Relaxed structures: ScSi on BP(110)

The contact is strained to fit the semiconductor's face, in one or more orientations, and the learned potential PET-MAD chose the terminations. DFT then relaxed each cell, with the semiconductor's middle held.

A periodic cell with two interfaces (B25P29Sc12Si8), relaxed in r2SCAN:
74
Lattice="3.2046 4.532 0 -3.2046 4.532 0 -0.3433 -0.2265 36.0702" pbc="T T T"
B -1.602 2.266 0.801
P 0 3.399 0.801
B -1.602 6.798 0.801
P 0 7.931 0.801
B -3.205 4.532 2.403
B 0 4.532 2.403
P -1.602 5.665 2.403
P 1.602 5.665 2.403
B -1.602 2.266 4.006
P 0 3.399 4.006
B -1.602 6.798 4.006
P 0 7.931 4.006
B -3.206 4.532 5.626
B 0.002 4.528 5.611
P -1.599 5.666 5.634
P 1.6 5.658 5.578
B -1.616 2.262 7.142
P -0.009 3.382 7.209
P 0.016 7.929 7.245
B -1.592 6.804 7.265
P 1.621 5.631 8.663
B -3.195 4.548 8.85
B -0.038 4.472 8.823
P -1.593 5.675 8.903
P -0.132 3.301 10.434
B 1.56 2.353 10.542
P -0.317 8.346 10.661
Sc 0.729 5.952 10.923
P -1.671 6.114 12.517
Sc -0.613 3.507 12.902
Sc 2.68 4.331 13.271
Si 0.616 6.213 13.568
Si 0.318 4.456 15.256
Sc -1.732 6.412 15.312
Sc -1.775 2.774 15.941
Si 2.595 4.682 16.06
Si -0.839 7.448 17.77
Sc 0.325 4.843 17.954
Sc 0.271 1.15 18.529
Si -1.796 3.089 18.671
Si 1.202 5.858 20.373
Sc -0.869 7.808 20.524
Sc -0.909 4.131 21.043
Si 0.205 1.533 21.315
Si -3.113 4.283 22.969
Sc 1.208 6.306 23.144
P -0.869 4.613 23.595
Sc 1.038 3.204 25.037
P 1.812 5.781 25.525
Sc -2.216 4.471 25.763
B 1.21 1.992 27.215
P -0.323 3.234 27.32
B 1.307 6.577 27.255
P -0.404 7.57 27.275
B 2.856 4.274 28.841
P -1.966 5.425 28.832
B -0.327 4.348 28.893
P 1.283 5.441 28.855
B 1.249 2.04 30.451
P -0.34 3.186 30.471
B 1.271 6.577 30.458
P -0.343 7.694 30.457
B -0.343 4.306 32.064
B 2.861 4.306 32.064
P -1.946 5.439 32.064
P 1.259 5.439 32.064
B 1.259 2.04 33.667
P -0.343 3.173 33.667
B 1.259 6.572 33.667
P -0.343 7.705 33.667
B -0.343 4.306 35.269
B 2.861 4.306 35.269
P -1.946 5.439 35.269
P 1.259 5.439 35.269

A periodic cell with two interfaces (B48P51Sc24Si18), relaxed in r2SCAN:
141
Lattice="6.4092 0 0 0 9.064 0 1.9182 -2.6689 33.5985" pbc="T T T"
B 1.602 2.266 0.801
B 4.807 2.266 0.801
P 3.205 3.399 0.801
P 6.409 3.399 0.801
B 1.602 6.798 0.801
B 4.807 6.798 0.801
P 3.205 7.931 0.801
P 6.409 7.931 0.801
B 3.205 0 2.403
B 6.409 0 2.403
P 1.602 1.133 2.403
P 4.807 1.133 2.403
B 3.205 4.532 2.403
B 6.409 4.532 2.403
P 1.602 5.665 2.403
P 4.807 5.665 2.403
B 1.602 2.266 4.006
B 4.807 2.266 4.006
P 3.205 3.399 4.006
P 6.409 3.399 4.006
B 1.602 6.798 4.006
B 4.807 6.798 4.006
P 3.205 7.931 4.006
P 6.409 7.931 4.006
B 3.222 0.008 5.588
B 6.398 -0.021 5.625
P 1.599 1.102 5.574
P 4.809 1.138 5.59
B 3.199 4.535 5.616
B 6.408 4.546 5.634
P 1.605 5.679 5.636
P 4.8 5.676 5.625
B 1.565 2.248 7.104
B 4.812 2.29 7.155
P 3.156 3.374 7.207
P 6.422 3.41 7.242
B 1.652 6.844 7.239
P 3.206 8.003 7.227
B 4.79 6.78 7.27
P 6.412 7.909 7.279
P 1.482 1.187 8.736
B 3.135 0.076 8.835
P 4.84 1.186 8.769
B 3.114 4.396 8.846
P 4.765 5.481 8.795
B 6.419 -0.012 8.886
P 1.862 5.987 8.995
Sc 6.809 4.255 9.799
Sc 4.757 7.781 10.04
Sc 3.099 2.036 10.415
Sc 1.7 7.908 10.908
Sc 6.198 1.509 11.077
Sc 3.668 5.003 11.082
Si 6.059 6.323 12.106
Si 1.7 3.363 12.22
Si 4.034 0.323 12.26
Si 5.827 3.968 12.629
Si 1.745 0.963 12.748
Si 3.779 7.072 12.724
Sc 6.071 -0.501 13.804
Sc 3.868 2.55 13.804
Sc 1.704 5.617 13.798
Sc 2.931 -0.415 14.844
Sc 7.147 2.624 14.795
Sc 5.038 5.627 14.777
Si 2.958 4.185 15.839
Si 5.11 1.153 15.856
Si 7.242 7.199 15.862
Si 7.109 4.835 16.435
Si 4.991 -1.208 16.456
Si 2.845 1.817 16.451
Sc 7.197 0.366 17.493
Sc 5.047 3.367 17.479
Sc 2.909 6.417 17.483
Sc 4.098 0.421 18.521
Sc 1.926 3.445 18.503
Sc 6.213 6.48 18.507
Si 4.131 4.99 19.466
Si 2.009 -0.991 19.555
Si 6.287 1.955 19.554
Si 4.025 2.678 20.2
Si 1.918 5.718 20.198
Si 6.245 -0.35 20.274
Sc 6.255 4.226 21.03
Sc 4.141 7.215 21.019
Sc 1.959 1.232 21.435
Sc 5.094 1.283 22.344
Sc 3.082 4.285 22.322
Sc 7.423 7.199 22.533
P 5.235 5.807 22.777
P 3.231 -0.6 22.913
P 7.154 3.026 23.114
B 2.583 2.394 23.696
B 6.833 -0.213 24.712
P 5.036 4.982 24.75
P 1.838 5.278 24.691
B 3.563 -0.273 24.831
P 5.194 0.808 24.846
B 3.305 3.879 24.754
B 6.74 4.023 24.819
P 2.046 0.912 24.912
P 6.748 -1.528 26.232
P 3.527 -1.557 26.3
B 1.926 6.391 26.321
B 5.114 6.356 26.272
B 5.125 1.9 26.45
B 1.915 1.884 26.547
P 3.493 2.994 26.47
P 6.735 2.987 26.457
B 3.527 -0.436 27.964
B 6.711 -0.44 27.951
P 1.91 0.684 28.026
P 5.12 0.712 27.992
B 3.528 4.169 28.007
B 6.729 4.161 28.006
P 1.921 5.292 27.971
P 5.134 5.291 27.967
P 3.521 -1.536 29.593
P 6.725 -1.536 29.593
B 1.918 1.863 29.593
B 5.123 1.863 29.593
P 3.521 2.996 29.593
P 6.725 2.996 29.593
B 1.918 6.395 29.593
B 5.123 6.395 29.593
B 3.521 -0.403 31.195
B 6.725 -0.403 31.195
P 1.918 0.73 31.195
P 5.123 0.73 31.195
B 3.521 4.129 31.195
B 6.725 4.129 31.195
P 1.918 5.262 31.195
P 5.123 5.262 31.195
P 3.521 -1.536 32.797
P 6.725 -1.536 32.797
B 1.918 1.863 32.797
B 5.123 1.863 32.797
P 3.521 2.996 32.797
P 6.725 2.996 32.797
B 1.918 6.395 32.797
B 5.123 6.395 32.797
